Relaxed structures from a DFT study of the etch step (*O)2TiF2 + HF(g) + H2O(g) → (*O)TiF3 + *OH + H2O(g) (HF breaking the Ti-O back bond, with H2O as the proton's relay; once the site has reacted with 1 HF; Ti in place of the reacting Si atom; the site also has a dative bond to *OH) on α-cristobalite SiO2(101) with 4.9 single silanols per nm²

They can include metastable forms, forms that only their symmetry keeps from distorting, and reference structures, such as a clean host or a free molecule. Many lattices were held, and may come from another functional. Learned potentials proposed many of the starting structures, and made any amorphous part.

A slab (2 F, 16 H, 63 O, 31 Si and 1 Ti atoms), relaxed in r2SCAN+rVV10 with the first 40 atoms held:
113
Lattice="12.8567 0 0 -2.0524 12.6918 0 0 0 22.5" pbc="T T F"
H 7.08 2.814 6
H 3.353 5.987 6
H -0.375 9.16 6
H 8.755 12.333 6
H 1.73 0.184 6.474
H 10.859 3.357 6.474
H 7.132 6.53 6.474
H 3.405 9.703 6.474
O 5.86 1.102 7.332
O 2.133 4.275 7.332
O 11.262 7.448 7.332
O 7.535 10.621 7.332
Si 6.589 2.542 7.355
Si 2.862 5.715 7.355
Si -0.866 8.888 7.355
Si 8.264 12.061 7.355
Si 2.254 0.295 7.843
O 9.267 0.518 7.774
Si 11.383 3.467 7.843
O 5.539 3.691 7.774
Si 7.656 6.64 7.843
O 1.812 6.864 7.774
Si 3.929 9.813 7.843
O 10.941 10.037 7.774
O 0 2.816 7.898
O 9.129 5.989 7.898
O 5.402 9.162 7.898
O 1.675 12.335 7.898
Si 5.232 0.017 8.345
O 2.383 1.84 8.29
Si 1.505 3.19 8.345
O 11.512 5.013 8.29
Si 10.634 6.363 8.345
O 7.785 8.186 8.29
Si 6.907 9.536 8.345
O 4.058 11.358 8.29
O 7.806 2.577 8.414
O 4.078 5.75 8.414
O 0.351 8.923 8.414
O 9.481 12.096 8.414
Si 10.779 11.237 8.849
Si 9.106 1.718 8.855
O 10.408 2.671 8.869
Si 5.378 4.893 8.852
O 6.678 5.852 8.863
Si 1.649 8.064 8.853
O 2.952 9.024 8.865
O -0.772 12.19 8.863
O 1.55 3.875 9.803
O 10.635 7.032 9.814
O 6.938 10.164 9.828
O 5.278 0.606 9.853
O 8.911 1.099 10.349
O 5.195 4.308 10.342
O 1.45 7.49 10.347
O 10.557 10.662 10.337
H 5.48 11.983 10.756
O 0.148 2.201 11.204
Si 0.885 3.64 11.249
Si 4.532 0.449 11.282
O 9.152 5.455 11.271
Si 9.978 6.845 11.277
Si 6.287 9.984 11.29
O 1.672 11.737 11.284
O 5.387 8.652 11.366
O 3.548 1.71 11.52
O 5.343 11.341 11.472
O -0.155 4.828 11.576
O 8.997 8.082 11.618
Si 9.483 1.418 11.854
Si 5.693 4.55 11.867
Si 1.938 7.695 11.879
Si 11.079 10.887 11.853
O 10.953 0.789 12.046
O -0.337 10.184 12.043
O 9.595 3.008 12.078
O 7.158 3.92 12.1
O 3.407 7.072 12.096
O 5.8 6.13 12.195
O -1.576 12.457 12.182
Si 12.5 1.141 12.325
O 2.057 9.267 12.255
O 2.039 3.685 12.384
Si 8.7 4.33 12.353
O 11.165 6.83 12.373
Si 4.94 7.478 12.414
O 7.427 10.012 12.416
Si 1.185 10.624 12.356
O 5.623 0.47 12.475
Si 3.356 2.805 12.712
Si -0.393 5.942 12.736
O 4.643 3.776 12.825
O 0.89 6.926 12.841
Si 8.773 9.18 12.801
O 8.495 0.708 12.915
O 10.022 10.202 12.856
Ti 4.961 12.494 13.396
O -0.142 1.797 13.8
O 1.386 11.323 13.813
O 8.879 4.871 13.864
O 5.229 7.977 13.925
F 4.959 10.755 13.934
H 0.761 1.749 14.149
O 3.001 2.068 14.118
O -0.754 5.215 14.144
H 5.079 8.917 14.112
H 9.773 5.049 14.183
H -0.375 4.346 14.317
O 8.631 8.514 14.26
H 3.597 1.382 14.438
H 7.829 8.015 14.45
H 1.343 10.762 14.592
F 6.667 0.486 14.983

A slab (2 F, 16 H, 63 O, 31 Si and 1 Ti atoms), relaxed in r2SCAN+rVV10 with the first 40 atoms held:
113
Lattice="12.8567 0 0 -2.0524 12.6918 0 0 0 25" pbc="T T F"
H 7.08 2.814 6
H 3.353 5.987 6
H -0.375 9.16 6
H 8.755 12.333 6
H 1.73 0.184 6.474
H 10.859 3.357 6.474
H 7.132 6.53 6.474
H 3.405 9.703 6.474
O 5.86 1.102 7.332
O 2.133 4.275 7.332
O 11.262 7.448 7.332
O 7.535 10.621 7.332
Si 6.589 2.542 7.355
Si 2.862 5.715 7.355
Si -0.866 8.888 7.355
Si 8.264 12.061 7.355
Si 2.254 0.295 7.843
O 9.267 0.518 7.774
Si 11.383 3.467 7.843
O 5.539 3.691 7.774
Si 7.656 6.64 7.843
O 1.812 6.864 7.774
Si 3.929 9.813 7.843
O 10.941 10.037 7.774
O 0 2.816 7.898
O 9.129 5.989 7.898
O 5.402 9.162 7.898
O 1.675 12.335 7.898
Si 5.232 0.017 8.345
O 2.383 1.84 8.29
Si 1.505 3.19 8.345
O 11.512 5.013 8.29
Si 10.634 6.363 8.345
O 7.785 8.186 8.29
Si 6.907 9.536 8.345
O 4.058 11.358 8.29
O 7.806 2.577 8.414
O 4.078 5.75 8.414
O 0.351 8.923 8.414
O 9.481 12.096 8.414
Si 10.779 11.237 8.848
Si 9.106 1.717 8.856
O 10.408 2.67 8.868
Si 5.378 4.894 8.851
O 6.678 5.853 8.863
Si 1.649 8.064 8.853
O 2.953 9.024 8.865
O -0.772 12.19 8.864
O 1.551 3.875 9.803
O 10.637 7.032 9.814
O 6.936 10.162 9.829
O 5.278 0.606 9.853
O 5.194 4.307 10.341
O 1.449 7.493 10.348
O 10.555 10.662 10.336
O 8.91 1.1 10.35
H 5.476 11.98 10.758
O 0.148 2.199 11.2
Si 0.884 3.638 11.248
Si 4.531 0.446 11.282
O 9.149 5.451 11.263
Si 9.974 6.841 11.274
Si 6.284 9.981 11.291
O 1.672 11.734 11.283
O 5.382 8.651 11.366
O 3.545 1.706 11.518
O 5.342 11.339 11.475
O -0.157 4.826 11.574
O 8.994 8.079 11.617
Si 9.481 1.419 11.856
Si 5.69 4.55 11.866
Si 1.934 7.696 11.881
Si 11.076 10.886 11.852
O 10.951 0.79 12.048
O -0.34 10.183 12.039
O 9.591 3.008 12.084
O 7.155 3.921 12.102
O 3.402 7.071 12.1
O 5.794 6.129 12.194
O -1.579 12.456 12.181
Si 12.498 1.142 12.323
O 2.053 9.268 12.26
O 2.036 3.681 12.383
Si 8.697 4.332 12.35
O 11.159 6.824 12.372
Si 4.935 7.477 12.415
O 7.423 10.006 12.418
Si 1.18 10.624 12.356
O 5.62 0.467 12.476
Si 3.353 2.801 12.71
Si -0.397 5.939 12.734
O 4.639 3.774 12.822
O 0.884 6.926 12.84
Si 8.771 9.175 12.801
O 8.495 0.707 12.917
O 10.019 10.201 12.855
Ti 4.96 12.494 13.398
O -0.139 1.798 13.797
O 1.375 11.328 13.812
O 8.876 4.883 13.858
O 5.226 7.975 13.926
F 4.96 10.757 13.94
H 0.764 1.751 14.144
O 2.999 2.063 14.117
O -0.756 5.21 14.142
H 5.077 8.915 14.116
H 9.771 5.057 14.179
H -0.38 4.339 14.312
O 8.635 8.51 14.261
H 3.591 1.369 14.428
H 7.839 8.001 14.451
H 1.31 10.773 14.593
F 6.665 0.491 14.982

A slab (3 F, 19 H, 64 O, 31 Si and 1 Ti atoms), relaxed in r2SCAN+rVV10 with the first 40 atoms held:
118
Lattice="12.8567 0 0 -2.0524 12.6918 0 0 0 25" pbc="T T F"
H 7.08 2.814 6
H 3.353 5.987 6
H -0.375 9.16 6
H 8.755 12.333 6
H 1.73 0.184 6.474
H 10.859 3.357 6.474
H 7.132 6.53 6.474
H 3.405 9.703 6.474
O 5.86 1.102 7.332
O 2.133 4.275 7.332
O 11.262 7.448 7.332
O 7.535 10.621 7.332
Si 6.589 2.542 7.355
Si 2.862 5.715 7.355
Si -0.866 8.888 7.355
Si 8.264 12.061 7.355
Si 2.254 0.295 7.843
O 9.267 0.518 7.774
Si 11.383 3.467 7.843
O 5.539 3.691 7.774
Si 7.656 6.64 7.843
O 1.812 6.864 7.774
Si 3.929 9.813 7.843
O 10.941 10.037 7.774
O 0 2.816 7.898
O 9.129 5.989 7.898
O 5.402 9.162 7.898
O 1.675 12.335 7.898
Si 5.232 0.017 8.345
O 2.383 1.84 8.29
Si 1.505 3.19 8.345
O 11.512 5.013 8.29
Si 10.634 6.363 8.345
O 7.785 8.186 8.29
Si 6.907 9.536 8.345
O 4.058 11.358 8.29
O 7.806 2.577 8.414
O 4.078 5.75 8.414
O 0.351 8.923 8.414
O 9.481 12.096 8.414
Si 9.103 1.718 8.841
Si 1.649 8.065 8.847
O 10.409 2.667 8.868
Si 5.38 4.895 8.853
O 6.68 5.853 8.862
O 2.952 9.022 8.863
Si 10.78 11.235 8.85
O -0.777 12.196 8.863
O 5.287 0.618 9.849
O 1.514 3.823 9.832
O 10.658 7.03 9.814
O 6.947 10.18 9.824
O 8.878 1.077 10.315
O 1.446 7.466 10.33
O 10.583 10.645 10.338
O 5.207 4.336 10.355
H 5.57 12.058 10.865
Si 4.551 0.468 11.289
Si 0.874 3.673 11.302
O 9.124 5.532 11.302
Si 9.996 6.887 11.276
O 5.389 8.685 11.34
Si 6.31 10.006 11.293
O 1.645 11.784 11.263
O 0.041 2.288 11.37
O 3.592 1.754 11.526
O -0.102 4.919 11.609
O 9.051 8.15 11.592
O 5.434 11.385 11.553
Si 9.401 1.472 11.811
Si 1.966 7.74 11.839
O 9.625 3.064 11.93
Si 5.706 4.594 11.878
Si 11.089 10.908 11.855
O 10.837 0.761 12.059
O 7.168 3.956 12.119
O 3.422 7.089 12.062
O 2.106 9.321 12.12
O -0.321 10.252 12.101
O -1.627 12.497 12.124
O 5.82 6.176 12.209
Si 12.379 1.117 12.348
Si 8.718 4.349 12.329
O 2.043 3.683 12.42
O 11.166 6.855 12.39
Si 4.944 7.52 12.396
O 7.435 9.99 12.429
Si 1.222 10.655 12.353
O 5.625 0.441 12.49
Si 3.386 2.829 12.729
O 4.649 3.835 12.839
Si -0.351 6.041 12.756
O 0.92 7.033 12.85
Si 8.798 9.202 12.807
O 8.322 0.966 12.874
O 10.027 10.249 12.873
Ti 4.956 12.519 13.492
O 12.456 1.565 13.929
O 8.961 4.757 13.877
O 5.196 8.059 13.903
F 4.329 10.811 13.882
O 1.429 11.203 13.865
O 3.067 2.092 14.142
H 9.838 5.064 14.143
H 4.911 8.969 14.087
O -0.691 5.359 14.193
O 8.661 8.492 14.247
H 2.315 11.043 14.218
H 0.482 1.589 14.321
H 3.716 1.469 14.487
H 7.791 8.154 14.486
F 6.623 11.758 14.586
H 0.013 4.919 14.676
H 10.97 1.013 14.85
H 7.299 12.501 14.86
F 6.531 0.64 14.991
H 9.593 1.643 15.206
O 10.118 0.837 15.304

A slab (3 F, 19 H, 64 O, 31 Si and 1 Ti atoms), relaxed in r2SCAN+rVV10 with the first 40 atoms held:
118
Lattice="12.8567 0 0 -2.0524 12.6918 0 0 0 25" pbc="T T F"
H 7.08 2.814 6
H 3.353 5.987 6
H -0.375 9.16 6
H 8.755 12.333 6
H 1.73 0.184 6.474
H 10.859 3.357 6.474
H 7.132 6.53 6.474
H 3.405 9.703 6.474
O 5.86 1.102 7.332
O 2.133 4.275 7.332
O 11.262 7.448 7.332
O 7.535 10.621 7.332
Si 6.589 2.542 7.355
Si 2.862 5.715 7.355
Si -0.866 8.888 7.355
Si 8.264 12.061 7.355
Si 2.254 0.295 7.843
O 9.267 0.518 7.774
Si 11.383 3.467 7.843
O 5.539 3.691 7.774
Si 7.656 6.64 7.843
O 1.812 6.864 7.774
Si 3.929 9.813 7.843
O 10.941 10.037 7.774
O 0 2.816 7.898
O 9.129 5.989 7.898
O 5.402 9.162 7.898
O 1.675 12.335 7.898
Si 5.232 0.017 8.345
O 2.383 1.84 8.29
Si 1.505 3.19 8.345
O 11.512 5.013 8.29
Si 10.634 6.363 8.345
O 7.785 8.186 8.29
Si 6.907 9.536 8.345
O 4.058 11.358 8.29
O 7.806 2.577 8.414
O 4.078 5.75 8.414
O 0.351 8.923 8.414
O 9.481 12.096 8.414
Si 1.647 8.064 8.849
Si 10.776 11.234 8.846
Si 9.099 1.716 8.851
O 10.41 2.661 8.87
Si 5.379 4.895 8.855
O 6.68 5.852 8.862
O 2.953 9.022 8.866
O -0.775 12.19 8.865
O 5.304 0.611 9.846
O 1.552 3.837 9.823
O 10.688 7.04 9.807
O 6.933 10.195 9.819
O 1.445 7.47 10.334
O 10.533 10.637 10.322
O 8.869 1.112 10.35
O 5.209 4.335 10.358
H 5.153 11.778 10.956
O 9.223 5.448 11.237
Si 4.651 0.423 11.324
O 0.186 2.196 11.316
Si 0.951 3.621 11.301
Si 10.061 6.826 11.275
O 5.53 8.572 11.327
Si 6.394 9.932 11.311
O 1.8 11.705 11.309
O 3.643 1.659 11.611
O 9.085 8.047 11.646
O -0.073 4.813 11.65
O 5.454 11.238 11.7
Si 9.507 1.446 11.8
Si 2.007 7.683 11.838
Si -1.712 10.836 11.807
Si 5.761 4.541 11.872
O -0.258 10.16 11.883
O 10.949 0.735 11.967
O 9.705 3.027 12.01
O 7.235 3.905 12.033
O 3.478 7.038 11.976
O -1.542 12.412 12.129
O 2.146 9.248 12.2
Si 12.492 1.055 12.311
Si 8.77 4.322 12.307
O 5.872 6.107 12.267
Si 1.236 10.581 12.336
O 5.821 0.424 12.423
O 2.128 3.647 12.407
O 11.242 6.799 12.375
Si 4.987 7.453 12.383
O 7.56 9.962 12.394
Si 3.452 2.785 12.766
O 4.74 3.757 12.849
Si -0.299 5.962 12.773
O 0.997 6.925 12.849
Si 8.886 9.143 12.827
O 10.149 10.148 12.872
O 8.56 0.87 13.014
Ti 4.926 12.288 13.618
O 8.929 4.833 13.83
H 9.169 0.853 13.869
O 12.563 1.537 13.878
O 5.154 8.021 13.891
O 1.18 11.133 13.857
F 3.876 10.829 13.965
H 4.774 8.888 14.093
O 3.114 2.121 14.21
H 9.812 5.015 14.176
O -0.663 5.318 14.22
H 0.588 1.537 14.277
O 8.73 8.505 14.297
H 2.027 11.062 14.317
F 6.319 11.394 14.39
H 7.883 8.108 14.525
H 3.806 1.615 14.648
H 0.002 4.801 14.682
H 11.004 0.936 14.807
F 6.542 0.593 15.006
O 10.074 0.748 15.032
H 7.95 12.493 15.218

A slab (3 F, 19 H, 64 O, 31 Si and 1 Ti atoms), relaxed in r2SCAN+rVV10 with the first 40 atoms held:
118
Lattice="12.8567 0 0 -2.0524 12.6918 0 0 0 25" pbc="T T F"
H 7.08 2.814 6
H 3.353 5.987 6
H -0.375 9.16 6
H 8.755 12.333 6
H 1.73 0.184 6.474
H 10.859 3.357 6.474
H 7.132 6.53 6.474
H 3.405 9.703 6.474
O 5.86 1.102 7.332
O 2.133 4.275 7.332
O 11.262 7.448 7.332
O 7.535 10.621 7.332
Si 6.589 2.542 7.355
Si 2.862 5.715 7.355
Si -0.866 8.888 7.355
Si 8.264 12.061 7.355
Si 2.254 0.295 7.843
O 9.267 0.518 7.774
Si 11.383 3.467 7.843
O 5.539 3.691 7.774
Si 7.656 6.64 7.843
O 1.812 6.864 7.774
Si 3.929 9.813 7.843
O 10.941 10.037 7.774
O 0 2.816 7.898
O 9.129 5.989 7.898
O 5.402 9.162 7.898
O 1.675 12.335 7.898
Si 5.232 0.017 8.345
O 2.383 1.84 8.29
Si 1.505 3.19 8.345
O 11.512 5.013 8.29
Si 10.634 6.363 8.345
O 7.785 8.186 8.29
Si 6.907 9.536 8.345
O 4.058 11.358 8.29
O 7.806 2.577 8.414
O 4.078 5.75 8.414
O 0.351 8.923 8.414
O 9.481 12.096 8.414
Si 9.107 1.721 8.841
Si 1.65 8.062 8.841
Si 10.777 11.237 8.842
O 10.41 2.676 8.865
Si 5.378 4.892 8.854
O 6.681 5.846 8.866
O 2.948 9.023 8.87
O -0.775 12.192 8.866
O 1.539 3.874 9.804
O 10.658 7.019 9.82
O 6.913 10.154 9.837
O 5.269 0.605 9.87
O 8.928 1.118 10.321
O 5.189 4.301 10.346
O 1.437 7.434 10.313
O 10.563 10.632 10.323
O 1.624 11.669 11.14
Si 4.507 0.374 11.273
O 0.266 2.169 11.291
Si 0.943 3.636 11.275
O 9.237 5.376 11.265
Si 10.018 6.789 11.284
O 5.51 8.469 11.284
Si 6.266 9.905 11.304
O 3.527 1.631 11.564
O -0.124 4.786 11.643
O 9.021 8.001 11.646
O 5.192 11.046 11.711
Si 9.534 1.365 11.796
Si 1.987 7.63 11.818
Si 11.084 10.823 11.836
O 11.018 0.731 11.943
Si 5.743 4.464 11.863
O 7.221 3.839 12.014
O 3.448 6.996 12.009
O -0.338 10.088 12.034
H 5.595 11.898 11.991
O 9.673 2.94 12.129
O 2.105 9.217 12.141
Si 1.193 10.534 12.192
O -1.516 12.384 12.173
Si 12.543 1.061 12.31
Si 8.748 4.254 12.334
O 5.835 6.02 12.278
O 2.138 3.726 12.359
O 11.206 6.797 12.382
Si 4.981 7.386 12.371
O 7.455 9.938 12.4
O 5.451 0.243 12.605
Si 3.384 2.763 12.731
O 8.524 0.565 12.769
O 4.74 3.633 12.831
Si -0.344 5.94 12.763
O 0.952 6.91 12.83
Si 8.785 9.121 12.8
O 10.042 10.148 12.855
H 8.874 0.476 13.683
O 1.465 11.266 13.665
O 8.85 4.82 13.847
O -0.217 1.592 13.856
O 5.184 7.937 13.88
O 2.929 2.11 14.147
H 4.76 8.774 14.121
H 0.685 1.675 14.203
H 9.728 4.983 14.213
O -0.687 5.294 14.215
Ti 3.552 12.098 14.191
O 8.664 8.487 14.281
F 3.803 10.334 14.441
H 1.11 10.809 14.437
H 7.865 7.984 14.474
H -0.09 4.635 14.577
H 3.524 1.534 14.65
H 10.974 0.907 14.82
F 5.072 12.605 14.905
O 10.063 0.65 15.034
F 4.557 0.232 15.389
H 8.08 12.536 15.556

A slab (3 F, 19 H, 64 O, 31 Si and 1 Ti atoms), relaxed in r2SCAN+rVV10 with the first 40 atoms held:
118
Lattice="12.8567 0 0 -2.0524 12.6918 0 0 0 25" pbc="T T F"
H 7.08 2.814 6
H 3.353 5.987 6
H -0.375 9.16 6
H 8.755 12.333 6
H 1.73 0.184 6.474
H 10.859 3.357 6.474
H 7.132 6.53 6.474
H 3.405 9.703 6.474
O 5.86 1.102 7.332
O 2.133 4.275 7.332
O 11.262 7.448 7.332
O 7.535 10.621 7.332
Si 6.589 2.542 7.355
Si 2.862 5.715 7.355
Si -0.866 8.888 7.355
Si 8.264 12.061 7.355
Si 2.254 0.295 7.843
O 9.267 0.518 7.774
Si 11.383 3.467 7.843
O 5.539 3.691 7.774
Si 7.656 6.64 7.843
O 1.812 6.864 7.774
Si 3.929 9.813 7.843
O 10.941 10.037 7.774
O 0 2.816 7.898
O 9.129 5.989 7.898
O 5.402 9.162 7.898
O 1.675 12.335 7.898
Si 5.232 0.017 8.345
O 2.383 1.84 8.29
Si 1.505 3.19 8.345
O 11.512 5.013 8.29
Si 10.634 6.363 8.345
O 7.785 8.186 8.29
Si 6.907 9.536 8.345
O 4.058 11.358 8.29
O 7.806 2.577 8.414
O 4.078 5.75 8.414
O 0.351 8.923 8.414
O 9.481 12.096 8.414
Si 1.649 8.064 8.848
Si 10.779 11.236 8.846
Si 9.101 1.717 8.85
O 10.409 2.665 8.867
Si 5.38 4.895 8.853
O 6.68 5.854 8.86
O 2.953 9.021 8.863
O -0.777 12.194 8.865
O 5.28 0.616 9.849
O 1.532 3.838 9.824
O 10.668 7.037 9.81
O 6.95 10.185 9.82
O 8.875 1.094 10.334
O 1.442 7.464 10.331
O 10.575 10.64 10.335
O 5.206 4.343 10.357
H 5.558 12.058 10.888
Si 4.565 0.472 11.299
O 0.072 2.286 11.336
Si 0.893 3.68 11.292
O 9.154 5.502 11.273
Si 10.013 6.864 11.271
O 5.396 8.673 11.326
Si 6.301 10.003 11.282
O 1.657 11.786 11.292
O 3.596 1.754 11.533
O -0.096 4.914 11.6
O 9.062 8.127 11.598
O 5.411 11.364 11.552
Si 9.412 1.456 11.84
Si 1.964 7.735 11.841
Si -1.759 10.914 11.84
Si 5.711 4.6 11.88
O 10.868 0.762 12.029
O 9.622 3.047 11.994
O 7.176 3.968 12.11
O 3.422 7.087 12.053
O 2.097 9.314 12.124
O -0.325 10.242 12.095
O -1.613 12.497 12.116
O 5.823 6.181 12.218
Si 12.405 1.133 12.326
Si 8.726 4.353 12.338
O 2.052 3.688 12.418
O 11.181 6.855 12.385
Si 4.94 7.523 12.393
O 7.444 9.988 12.407
Si 1.219 10.65 12.367
O 5.658 0.47 12.479
Si 3.394 2.833 12.732
O 4.656 3.838 12.841
Si -0.345 6.027 12.755
Si 8.796 9.189 12.785
O 8.38 0.877 12.91
O 0.926 7.018 12.854
O 10.009 10.278 12.874
Ti 4.947 12.504 13.524
F 4.198 10.824 13.848
O 12.493 1.568 13.904
O 8.945 4.853 13.858
O 5.185 8.081 13.893
O 1.388 11.181 13.886
O 3.069 2.106 14.149
H 4.873 8.982 14.079
H 9.845 5.008 14.173
O -0.698 5.335 14.183
H 2.284 11.061 14.235
H 0.527 1.617 14.278
O 8.681 8.554 14.26
H 9.306 11.431 14.315
H 3.733 1.514 14.519
H 7.846 8.142 14.508
H -0.021 4.824 14.633
F 6.48 11.57 14.595
H 11.185 0.239 14.69
H 7.507 11.845 14.679
O 8.781 12.039 14.868
F 6.48 0.621 15.003

A slab (3 F, 19 H, 64 O, 31 Si and 1 Ti atoms), relaxed in r2SCAN+rVV10 with the first 40 atoms held:
118
Lattice="12.8567 0 0 -2.0524 12.6918 0 0 0 25" pbc="T T F"
H 7.08 2.814 6
H 3.353 5.987 6
H -0.375 9.16 6
H 8.755 12.333 6
H 1.73 0.184 6.474
H 10.859 3.357 6.474
H 7.132 6.53 6.474
H 3.405 9.703 6.474
O 5.86 1.102 7.332
O 2.133 4.275 7.332
O 11.262 7.448 7.332
O 7.535 10.621 7.332
Si 6.589 2.542 7.355
Si 2.862 5.715 7.355
Si -0.866 8.888 7.355
Si 8.264 12.061 7.355
Si 2.254 0.295 7.843
O 9.267 0.518 7.774
Si 11.383 3.467 7.843
O 5.539 3.691 7.774
Si 7.656 6.64 7.843
O 1.812 6.864 7.774
Si 3.929 9.813 7.843
O 10.941 10.037 7.774
O 0 2.816 7.898
O 9.129 5.989 7.898
O 5.402 9.162 7.898
O 1.675 12.335 7.898
Si 5.232 0.017 8.345
O 2.383 1.84 8.29
Si 1.505 3.19 8.345
O 11.512 5.013 8.29
Si 10.634 6.363 8.345
O 7.785 8.186 8.29
Si 6.907 9.536 8.345
O 4.058 11.358 8.29
O 7.806 2.577 8.414
O 4.078 5.75 8.414
O 0.351 8.923 8.414
O 9.481 12.096 8.414
Si 9.099 1.716 8.849
Si 1.649 8.064 8.847
Si 10.779 11.236 8.848
O 10.409 2.663 8.868
Si 5.38 4.896 8.852
O 6.68 5.854 8.861
O 2.953 9.02 8.863
O -0.776 12.194 8.865
O 5.289 0.614 9.848
O 1.516 3.832 9.829
O 10.678 7.04 9.808
O 6.959 10.187 9.819
O 8.852 1.091 10.327
O 1.446 7.46 10.329
O 10.579 10.647 10.341
O 5.208 4.345 10.356
H 5.554 12.044 10.894
Si 4.582 0.472 11.303
Si 0.908 3.669 11.312
O 9.195 5.478 11.265
Si 10.038 6.849 11.272
O 5.415 8.665 11.317
Si 6.319 9.996 11.282
O 1.665 11.793 11.295
O 0.099 2.271 11.378
O 3.623 1.758 11.54
O -0.096 4.891 11.636
O 9.072 8.099 11.608
O 5.427 11.352 11.563
Si 9.416 1.433 11.825
Si 1.983 7.74 11.831
Si -1.749 10.906 11.848
Si 5.731 4.598 11.873
O 10.87 0.721 11.96
O 9.641 3.022 11.993
O 3.439 7.085 12.041
O 7.197 3.962 12.082
O 2.12 9.32 12.105
O -0.311 10.236 12.089
O 5.845 6.178 12.214
O -1.613 12.484 12.156
Si 12.385 1.112 12.332
Si 8.747 4.332 12.324
O 2.09 3.696 12.41
O 11.211 6.849 12.379
Si 4.958 7.517 12.385
O 7.462 9.971 12.406
Si 1.233 10.648 12.363
O 5.681 0.457 12.478
Si 3.424 2.838 12.74
O 4.689 3.84 12.847
Si -0.311 6.028 12.768
Si 8.811 9.167 12.788
O 8.401 0.86 12.914
O 0.946 7.038 12.858
O 10.029 10.249 12.88
Ti 4.966 12.492 13.53
O 8.954 4.833 13.847
O 12.353 1.536 13.914
O 5.195 8.079 13.885
F 4.202 10.816 13.859
O 1.403 11.158 13.889
H 4.882 8.981 14.067
O 3.111 2.117 14.159
H 9.852 4.965 14.172
O -0.573 5.297 14.197
H 2.308 11.054 14.223
H 0.33 1.782 14.334
O 8.691 8.536 14.266
H 9.31 11.394 14.327
H 3.78 1.528 14.525
H 7.848 8.138 14.512
F 6.49 11.553 14.589
H 11.194 0.214 14.671
H 7.533 11.828 14.675
O 8.783 12.015 14.864
F 6.5 0.617 15.006
H -0.159 5.669 14.98

A slab (3 F, 19 H, 64 O, 31 Si and 1 Ti atoms), relaxed in r2SCAN+rVV10 with the first 40 atoms held:
118
Lattice="12.8567 0 0 -2.0524 12.6918 0 0 0 25" pbc="T T F"
H 7.08 2.814 6
H 3.353 5.987 6
H -0.375 9.16 6
H 8.755 12.333 6
H 1.73 0.184 6.474
H 10.859 3.357 6.474
H 7.132 6.53 6.474
H 3.405 9.703 6.474
O 5.86 1.102 7.332
O 2.133 4.275 7.332
O 11.262 7.448 7.332
O 7.535 10.621 7.332
Si 6.589 2.542 7.355
Si 2.862 5.715 7.355
Si -0.866 8.888 7.355
Si 8.264 12.061 7.355
Si 2.254 0.295 7.843
O 9.267 0.518 7.774
Si 11.383 3.467 7.843
O 5.539 3.691 7.774
Si 7.656 6.64 7.843
O 1.812 6.864 7.774
Si 3.929 9.813 7.843
O 10.941 10.037 7.774
O 0 2.816 7.898
O 9.129 5.989 7.898
O 5.402 9.162 7.898
O 1.675 12.335 7.898
Si 5.232 0.017 8.345
O 2.383 1.84 8.29
Si 1.505 3.19 8.345
O 11.512 5.013 8.29
Si 10.634 6.363 8.345
O 7.785 8.186 8.29
Si 6.907 9.536 8.345
O 4.058 11.358 8.29
O 7.806 2.577 8.414
O 4.078 5.75 8.414
O 0.351 8.923 8.414
O 9.481 12.096 8.414
Si 9.099 1.716 8.848
Si 1.648 8.063 8.847
Si 10.779 11.236 8.849
O 10.409 2.663 8.868
Si 5.38 4.896 8.853
O 6.68 5.854 8.861
O 2.952 9.02 8.863
O -0.777 12.195 8.865
O 5.29 0.613 9.848
O 1.516 3.834 9.828
O 10.675 7.042 9.807
O 6.959 10.188 9.818
O 8.851 1.09 10.326
O 1.445 7.458 10.328
O 10.581 10.646 10.342
O 5.21 4.345 10.357
H 5.547 12.04 10.891
Si 4.584 0.47 11.304
Si 0.912 3.666 11.313
O 9.202 5.477 11.27
Si 10.04 6.852 11.273
O 5.421 8.661 11.317
Si 6.32 9.995 11.281
O 1.671 11.789 11.299
O 0.106 2.265 11.371
O 3.625 1.755 11.541
O -0.097 4.881 11.647
O 9.07 8.097 11.612
O 5.425 11.349 11.562
Si 9.421 1.429 11.822
Si 1.985 7.736 11.83
Si -1.746 10.903 11.848
Si 5.736 4.595 11.874
O 10.875 0.717 11.951
O 9.647 3.018 11.988
O 3.442 7.08 12.034
O 7.203 3.961 12.081
O 2.123 9.315 12.105
O -0.307 10.234 12.087
O 5.848 6.175 12.219
O -1.61 12.481 12.159
Si 12.389 1.11 12.327
Si 8.754 4.327 12.324
O 2.094 3.692 12.409
O 11.219 6.858 12.373
Si 4.959 7.514 12.384
O 7.464 9.976 12.405
Si 1.237 10.643 12.365
O 5.688 0.46 12.476
Si 3.428 2.835 12.742
O 4.697 3.833 12.847
Si -0.31 6.028 12.768
Si 8.81 9.17 12.79
O 8.409 0.856 12.914
O 0.951 7.033 12.858
O 10.033 10.245 12.88
Ti 4.97 12.493 13.529
O 8.965 4.821 13.849
O 12.353 1.541 13.907
O 5.189 8.079 13.885
F 4.205 10.817 13.86
O 1.407 11.149 13.892
H 4.875 8.98 14.064
O 3.114 2.114 14.161
H 9.867 4.939 14.171
O -0.575 5.299 14.199
H 2.311 11.048 14.225
H 0.328 1.792 14.328
O 8.683 8.543 14.269
H 9.317 11.396 14.333
H 3.791 1.55 14.549
H 7.839 8.146 14.512
F 6.492 11.552 14.593
H 11.2 0.216 14.67
H 7.53 11.828 14.675
O 8.787 12.019 14.864
F 6.503 0.62 15.004
H -0.251 5.732 14.992
